Relaxed crystal structures

CoMoTeO6 (P21212), relaxed in r2SCAN+rVV10:
{"group": "P2_12_12", "cell": {"a": 4.954, "b": 5.344, "c": 8.799}, "sites": [["Co", "2a", 0, 0, 0.0349], ["Mo", "2b", 0, 0.5, 0.6902], ["Te", "2b", 0, 0.5, 0.2452], ["O", "4c", 0.1475, 0.7157, 0.5734], ["O", "4c", 0.2324, 0.3356, 0.1051], ["O", "4c", 0.2253, 0.8318, 0.2072]]}

CoMnMoO6 (P42nm), relaxed in r2SCAN+rVV10:
{"group": "P4_2nm", "cell": {"a": 4.554, "c": 8.676}, "sites": [["Mo", "2a", 0, 0, 0], ["Co", "2a", 0, 0, 0.3218], ["Mn", "2a", 0, 0, 0.6606], ["O", "4c", 0.2983, 0.2983, 0.0017], ["O", "4c", 0.3102, 0.3102, 0.3252], ["O", "4c", 0.2884, 0.2884, 0.6508]]}

CoRuMoO6 (P42nm), relaxed in r2SCAN+rVV10:
{"group": "P4_2nm", "cell": {"a": 4.571, "c": 8.526}, "sites": [["Mo", "2a", 0, 0, 0], ["Co", "2a", 0, 0, 0.347], ["Ru", "2a", 0, 0, 0.6903], ["O", "4c", 0.3009, 0.3009, 0.0115], ["O", "4c", 0.2799, 0.2799, 0.3537], ["O", "4c", 0.3079, 0.3079, 0.6811]]}

CoCrMoO6 (P42nm), relaxed in r2SCAN+rVV10:
{"group": "P4_2nm", "cell": {"a": 4.5, "c": 8.678}, "sites": [["Mo", "2a", 0, 0, 0], ["Co", "2a", 0, 0, 0.3391], ["Cr", "2a", 0, 0, 0.6709], ["O", "4c", 0.3056, 0.3056, 1.0027], ["O", "4c", 0.2932, 0.2932, 0.3463], ["O", "4c", 0.3082, 0.3082, 0.6715]]}

CoFeMoO6 (P42nm), relaxed in r2SCAN+rVV10:
{"group": "P4_2nm", "cell": {"a": 4.525, "c": 8.749}, "sites": [["Mo", "2a", 0, 0, 0], ["Co", "2a", 0, 0, 0.3394], ["Fe", "2a", 0, 0, 0.6654], ["O", "4c", 0.3021, 0.3021, 0.9992], ["O", "4c", 0.2918, 0.2918, 0.3502], ["O", "4c", 0.3109, 0.3109, 0.6735]]}

CoVMoO6 (P42nm), relaxed in r2SCAN+rVV10:
{"group": "P4_2nm", "cell": {"a": 4.633, "c": 8.635}, "sites": [["Mo", "2a", 0, 0, 0], ["Co", "2a", 0, 0, 0.3276], ["V", "2a", 0, 0, 0.6572], ["O", "4c", 0.2942, 0.2942, 0.0058], ["O", "4c", 0.3109, 0.3109, 0.3258], ["O", "4c", 0.2905, 0.2905, 0.6497]]}

CoMnMoO6 (P-421m), relaxed in r2SCAN+rVV10:
{"group": "P-42_1m", "cell": {"a": 4.499, "c": 8.92}, "sites": [["Co", "2c", 0, 0.5, 0.0881], ["Mn", "2c", 0, 0.5, 0.4233], ["Mo", "2c", 0, 0.5, 0.7583], ["O", "4e", 0.2015, 0.7015, 0.2674], ["O", "4e", 0.1984, 0.6984, 0.5789], ["O", "4e", 0.2038, 0.7038, 0.9032]]}

CoCrMoO6 (P-421m), relaxed in r2SCAN:
{"group": "P-42_1m", "cell": {"a": 4.524, "c": 8.632}, "sites": [["Co", "2c", 0, 0.5, 0.0771], ["Cr", "2c", 0, 0.5, 0.4122], ["Mo", "2c", 0, 0.5, 0.7609], ["O", "4e", 0.1948, 0.6948, 0.2402], ["O", "4e", 0.1928, 0.6928, 0.5906], ["O", "4e", 0.2081, 0.7081, 0.9151]]}

CoVMoO6 (P-421m), relaxed in r2SCAN:
{"group": "P-42_1m", "cell": {"a": 4.544, "c": 9.02}, "sites": [["Co", "2c", 0, 0.5, 0.0889], ["V", "2c", 0, 0.5, 0.4229], ["Mo", "2c", 0, 0.5, 0.765], ["O", "4e", 0.2093, 0.7093, 0.2663], ["O", "4e", 0.2055, 0.7055, 0.5816], ["O", "4e", 0.2041, 0.7041, 0.9048]]}

CoFeMoO6 (P-421m), relaxed in r2SCAN+rVV10:
{"group": "P-42_1m", "cell": {"a": 4.526, "c": 8.66}, "sites": [["Co", "2c", 0, 0.5, 0.0759], ["Fe", "2c", 0, 0.5, 0.4126], ["Mo", "2c", 0, 0.5, 0.7611], ["O", "4e", 0.1981, 0.6981, 0.236], ["O", "4e", 0.1944, 0.6944, 0.5921], ["O", "4e", 0.2082, 0.7082, 0.9163]]}

CoMnMoO6 (P-421m), relaxed in PBE+U:
{"group": "P-42_1m", "cell": {"a": 4.586, "c": 9.13}, "sites": [["Co", "2c", 0, 0.5, 0.0917], ["Mn", "2c", 0, 0.5, 0.4234], ["Mo", "2c", 0, 0.5, 0.7584], ["O", "4e", 0.2045, 0.7045, 0.2679], ["O", "4e", 0.196, 0.696, 0.5805], ["O", "4e", 0.199, 0.699, 0.9]]}
